Relaxed structures from a DFT study of N on O's site in amorphous In-Ga-Zn oxide (In:Ga:Zn = 3:1:2)

They can include metastable forms and reference structures, such as a clean host or a free molecule. Learned potentials proposed many of the starting structures, and made any amorphous part.

A periodic cell (Ga12In36NO95Zn24, charge -1), relaxed in HSE06:
168
Lattice="12.8635 0 0 0 12.8635 0 0 0 12.8635" pbc="T T T"
In 9.874 7.787 0.074
Zn 3.09 5.788 0.229
O 10.109 9.79 0.247
Ga 12 9.949 0.17
In 3.674 12.265 0.191
O 6.452 1.45 0.304
O 12.01 7.98 0.326
Zn 4.156 8.775 0.269
O 6.106 8.819 0.311
In 12.767 4.577 0.434
O 10.929 3.288 0.562
O 1.381 3.223 0.729
O 4.364 4.119 0.736
O 1.232 6.343 0.753
O 3.025 10.313 0.785
O 3.485 1.277 0.999
Zn 8.314 1.4 1.167
In 6.324 6.808 1.216
O 4.21 7.058 1.245
In 6.891 10.641 1.192
O 7.904 3.499 1.286
In 9.622 4.756 1.408
O 8.45 12.053 1.386
O 8.477 6.823 1.481
O 5.277 11.906 1.574
O 0.117 0.551 1.669
O 0.044 10.373 1.747
Zn 11.603 1.921 1.802
Zn 1.766 1.727 1.936
O 11.571 5.452 2.041
In 5.431 1.044 2.106
In 12.654 7.325 2.207
Ga 1.815 10.162 2.164
O 9.858 1.16 2.534
Ga 4.401 4.274 2.541
O 7.655 9.413 2.668
O 6.027 5.305 2.823
O 10.605 8.159 2.79
Ga 8.793 7.983 2.942
O 1.812 8.472 2.91
Ga 9.187 12.307 3.003
In 3.434 7.203 3.196
O 4.878 2.686 3.285
In 7.316 3.539 3.337
O 3.016 5.177 3.268
O 7.182 1.438 3.351
O 1.927 11.56 3.396
O 12.032 2.866 3.517
O 9.428 4.058 3.495
O 10.64 11.494 3.705
In 12.676 11.815 3.667
O 2.068 2.126 3.771
O 0.14 6.618 4.116
O 5.154 7.78 4.083
Zn 10.953 9.5 4.12
In 11.453 4.958 4.198
O 7.958 11.856 4.318
In 10.223 2.168 4.379
O 8.026 7.264 4.408
Zn 7.42 9.979 4.515
Zn 1.66 5.373 4.63
Zn 3.709 1.954 4.699
Ga 0.571 2.279 4.76
In 6.362 6.175 4.916
O 12.559 0.596 5.003
N 12.622 9.95 5.022
Ga 2.695 11.588 5.067
O 4.066 12.824 5.058
Zn 7.409 0.624 5.164
O 6.707 4.114 5.225
In 1.105 8.383 5.169
O 9.295 9.613 5.245
O 0.389 4.196 5.376
O 2.688 6.956 5.372
O 10.42 6.183 5.591
O 2.885 9.812 5.605
O 9.329 0.891 5.72
Zn 9.593 11.623 5.702
In 4.516 8.568 5.941
O 10.683 3.422 6.007
O 6.245 9.666 5.993
In 9.007 7.824 6.219
O 4.294 2.488 6.506
O 1.239 2.054 6.624
O 5.227 6.669 6.68
O 1.877 12.007 6.714
O 7.92 6.081 6.779
Zn 11.73 6.75 6.827
Zn 11.909 9.89 6.85
O 6.554 0.89 6.97
In 6.294 3.135 6.961
In 0.067 0.178 7.133
In 4.47 0.248 7.065
In 9.483 4.783 7.112
O 0.594 7.397 7.099
O 11.172 11.704 7.148
Zn 3.224 6.393 7.234
In 12.468 3.553 7.256
O 8.407 11.462 7.416
Zn 9.862 1.711 7.485
O 10.652 8.394 7.48
O 8.408 3.077 7.756
In 2.691 2.861 7.93
O 3.415 8.398 7.937
In 6.805 10.164 7.874
In 2.46 10.344 7.89
O 4.53 11.18 7.898
O 11.751 1.715 8.01
O 11.394 5.198 8.026
In 6.604 6.473 8.301
O 7.818 8.389 8.272
O 3.189 4.862 8.39
Ga 7.49 0.184 8.531
O 0.416 9.813 8.475
Ga 9.921 11.682 8.516
O 6.173 4.295 8.689
O 3.563 1.075 8.751
Ga 0.286 7.992 8.822
O 0.894 3.585 8.922
O 9.281 0.485 8.984
O 6.634 11.606 9.342
O 0.326 12.654 9.346
O 9.136 6.031 9.402
In 9.72 8.343 9.413
Zn 7.585 3.117 9.558
O 1.597 7.144 9.812
O 10.367 10.477 9.812
O 6.769 1.329 9.855
Zn 1.605 5.105 9.94
O 5.305 6.584 9.886
O 11.68 7.535 9.934
O 2.861 10.958 9.942
Ga 4.802 11.198 9.85
In 12.774 1.972 9.976
Zn 4.556 4.751 9.986
In 3.793 7.975 9.965
Zn 12.393 10.904 10.042
O 11.023 3.341 10.144
In 11.124 5.413 10.149
Zn 2.141 0.021 10.166
Zn 4.831 1.418 10.183
O 5.325 9.457 10.241
O 1.973 1.871 10.787
O 4.857 3.076 11.118
In 8.157 5.823 11.208
O 8.517 8.071 11.232
O 4.777 12.512 11.246
O 8.17 3.63 11.294
O 2.951 4.979 11.341
Zn 6.929 9.276 11.337
O 12.854 5.378 11.352
O 0.239 9.594 11.475
Zn 6.914 0.189 11.609
Zn 2.041 10.257 11.638
In 10.091 2.415 11.659
O 12.054 1.411 11.814
In 0.697 7.417 11.775
O 2.846 8.372 11.764
O 7.478 11.105 11.995
O 8.961 0.79 12.158
O 1.698 12.227 12.172
In 2.984 2.963 12.251
O 9.986 5.786 12.289
O 11.646 11.672 12.287
O 6.535 5.631 12.406
In 9.519 11.634 12.361
In 6.343 3.52 12.605
Ga 0.06 0.083 12.714
